Relaxed surfaces of TiMoAl6 (Cmmm)

Miller indices refer to the conventional cell with roughly a = 5.4 Å, b = 8.4 Å, c = 5.4 Å. A slab's termination, or an adsorbate's site, needn't be the most stable one. Unless it was free, the lattice is the bulk crystal's, which may come from another functional.

A (110) slab (12 Al, 2 Mo and 2 Ti atoms), relaxed in RPBE with the first 8 atoms held:
16
Lattice="5.0547 0 0 0 5.4341 0 0 0 21.5715" pbc="T T F"
Al 4.286 0 5.926
Al 1.814 1.416 6.067
Al 1.814 4.018 6.067
Mo 4.383 2.717 6.302
Ti 0.782 0 8.39
Al 3.309 1.356 8.39
Al 0.782 2.717 8.39
Al 3.309 4.078 8.39
Al 2.197 0 10.692
Al 4.727 1.371 10.733
Mo 2.196 2.717 10.697
Al 4.727 4.063 10.733
Ti 3.633 0 12.965
Al 1.191 1.339 13.017
Al 1.191 4.096 13.017
Al 3.673 2.717 13.201

A (110) slab (12 Al, 2 Mo and 2 Ti atoms), relaxed in RPBE with the first 8 atoms held:
16
Lattice="5.0547 0 0 0 5.4341 0 0 0 21.5715" pbc="T T F"
Al 3.721 2.717 5.908
Ti 3.679 0 6.128
Al 1.229 1.339 6.083
Al 1.229 4.095 6.083
Al 2.241 0 8.39
Al 4.768 1.356 8.39
Mo 2.241 2.717 8.39
Al 4.768 4.078 8.39
Al 3.345 1.36 10.719
Al 0.849 2.717 10.653
Al 3.345 4.074 10.719
Ti 0.813 0 10.762
Mo 4.446 2.717 12.774
Al 1.864 1.42 13.033
Al 1.864 4.014 13.033
Al 4.324 0 13.181

A (110) slab with CO added as an adsorbate (12 Al, 1 C, 2 Mo, 1 O and 2 Ti atoms), relaxed in RPBE with the first 8 atoms held:
18
Lattice="5.0547 0 0 0 5.4341 0 0 0 21.5715" pbc="T T F"
Al 3.721 2.717 5.908
Ti 3.679 0 6.128
Al 1.229 1.339 6.083
Al 1.229 4.095 6.083
Al 2.241 0 8.39
Al 4.768 1.356 8.39
Mo 2.241 2.717 8.39
Al 4.768 4.078 8.39
Al 3.333 1.331 10.698
Al 0.841 2.699 10.65
Al 3.332 4.058 10.701
Ti 0.801 5.417 10.776
Mo 4.455 2.705 12.9
Al 1.87 1.408 12.99
Al 1.867 4.01 12.998
Al 4.284 5.422 13.139
C 4.541 2.703 14.914
O 4.587 2.703 16.081

A (110) slab with CO added as an adsorbate (12 Al, 1 C, 2 Mo, 1 O and 2 Ti atoms), relaxed in RPBE with the first 8 atoms held:
18
Lattice="5.0547 0 0 0 5.4341 0 0 0 21.5715" pbc="T T F"
Al 4.286 0 5.926
Al 1.814 1.416 6.067
Al 1.814 4.018 6.067
Mo 4.383 2.717 6.302
Ti 0.782 0 8.39
Al 3.309 1.356 8.39
Al 0.782 2.717 8.39
Al 3.309 4.078 8.39
Al 2.196 0.001 10.682
Al 4.737 1.374 10.718
Mo 2.205 2.718 10.715
Al 4.737 4.062 10.718
Ti 3.606 0.001 12.967
Al 1.165 1.333 13.011
Al 1.164 4.104 13.011
Al 3.717 2.719 13.199
C 3.37 0 15.043
O 3.257 5.432 16.199
